Relaxed structures: P-4m2 AlInP2(100) [zincblende (110)] on F-43m InP(110)

1 cell of AlInP2(100) on 1 of InP(110), with [010] along [1-10]; the film is strained by +4.1% and +3.5% in the plane and −2.1% along its normal. The learned potential PET-MAD placed the film on the substrate, for up to three pairs of terminations. DFT then relaxed up to 6 Å on each side of the interface, with the rest of the substrate held and the rest of the film rigid, and the same atoms of each slab alone.

The interface (5 Al, 16 In and 21 P atoms), relaxed in r2SCAN+rVV10:
42
Lattice="4.162 0 0 0 5.886 0 0 0 53.76" pbc="T T F"
P 2.079 4.235 6.545
In 4.16 5.468 7.206
In 2.084 2.93 8.765
P 0.002 1.466 8.865
P 2.082 4.383 10.899
In 0.002 5.865 10.959
P 0 1.472 13.005
In 2.081 2.943 13.005
In 0 0 15.086
P 2.081 4.415 15.086
P 0 1.472 17.167
In 2.081 2.943 17.167
In 0 0 19.248
P 2.081 4.415 19.248
P 0 1.472 21.329
In 2.081 2.943 21.329
P 2.079 4.406 23.417
In 4.159 5.876 23.395
P 4.157 1.465 25.46
In 2.076 2.941 25.509
In 4.156 0.01 27.547
P 2.074 4.39 27.624
P 4.153 1.683 29.483
Al 2.073 2.971 29.529
In 4.153 0.027 31.445
P 2.071 4.364 31.471
P 4.149 1.675 33.406
Al 2.068 2.969 33.415
In 4.145 0.027 35.366
P 2.066 4.356 35.366
P 4.147 1.679 37.324
Al 2.065 2.973 37.323
In 4.145 0.027 39.282
P 2.066 4.356 39.282
P 4.147 1.679 41.24
Al 2.065 2.973 41.239
In 4.15 0.013 43.167
P 2.071 4.329 43.205
P 4.156 1.656 45.191
Al 2.075 2.945 45.204
In 4.153 5.484 46.658
P 2.074 4.2 47.215

The strained slab of P-4m2 AlInP2(100) [zincblende (110)] alone (5 Al, 5 In and 10 P atoms), relaxed in r2SCAN+rVV10:
20
Lattice="4.162 0 0 0 5.886 0 0 0 32" pbc="T T F"
P 4.143 1.6 7.053
Al 2.063 2.606 7.678
In 4.148 0.029 9.085
P 2.065 4.384 9.218
P 4.148 1.648 11.115
Al 2.068 2.956 11.161
In 4.145 0.027 13.098
P 2.066 4.356 13.098
P 4.147 1.679 15.056
Al 2.065 2.973 15.056
In 4.145 0.027 17.014
P 2.066 4.356 17.014
P 4.147 1.679 18.972
Al 2.065 2.973 18.972
In 4.15 0.013 20.899
P 2.071 4.329 20.937
P 4.156 1.656 22.923
Al 2.075 2.945 22.937
In 4.153 5.484 24.39
P 2.074 4.2 24.947

The interface (5 Al, 16 In and 21 P atoms), relaxed in r2SCAN+rVV10:
42
Lattice="4.162 0 0 0 5.886 0 0 0 56" pbc="T T F"
P 2.079 4.235 7.568
In 4.16 5.468 8.229
In 2.084 2.93 9.789
P 0.002 1.466 9.889
P 2.082 4.383 11.922
In 0.002 5.865 11.983
P 0 1.472 14.029
In 2.081 2.943 14.029
In 0 0 16.11
P 2.081 4.415 16.11
P 0 1.472 18.191
In 2.081 2.943 18.191
In 0 0 20.272
P 2.081 4.415 20.272
P 0 1.472 22.353
In 2.081 2.943 22.353
In 4.157 0.005 24.437
P 2.076 4.422 24.422
P 4.151 1.472 26.518
In 2.071 2.944 26.49
In 4.147 0.007 28.609
P 2.066 4.415 28.559
In 2.058 2.959 30.645
P 4.139 1.454 30.724
Al 4.138 0.033 32.626
P 2.055 4.631 32.582
In 2.052 2.976 34.548
P 4.131 1.425 34.568
Al 4.128 0.031 36.509
P 2.048 4.622 36.51
P 4.129 1.413 38.468
In 2.046 2.97 38.467
Al 4.128 0.031 40.425
P 2.048 4.622 40.426
P 4.129 1.413 42.384
In 2.046 2.97 42.383
Al 4.133 0.011 44.318
P 2.054 4.588 44.369
P 4.138 1.436 46.267
In 2.059 2.965 46.397
Al 4.135 5.539 47.803
P 2.057 4.534 48.432

The strained slab of P-4m2 AlInP2(100) [zincblende (110)] alone (5 Al, 5 In and 10 P atoms), relaxed in r2SCAN+rVV10:
20
Lattice="4.162 0 0 0 5.886 0 0 0 32" pbc="T T F"
P 4.125 1.276 7.045
In 2.045 2.565 7.595
Al 4.128 0.033 9.056
P 2.048 4.617 9.071
P 4.129 1.399 11.066
In 2.048 2.962 11.082
Al 4.128 0.031 13.028
P 2.048 4.622 13.028
P 4.129 1.413 14.986
In 2.046 2.97 14.986
Al 4.128 0.031 16.944
P 2.048 4.622 16.944
P 4.129 1.413 18.902
In 2.046 2.97 18.902
Al 4.133 0.011 20.836
P 2.054 4.588 20.887
P 4.138 1.436 22.785
In 2.059 2.965 22.916
Al 4.135 5.539 24.322
P 2.057 4.534 24.95
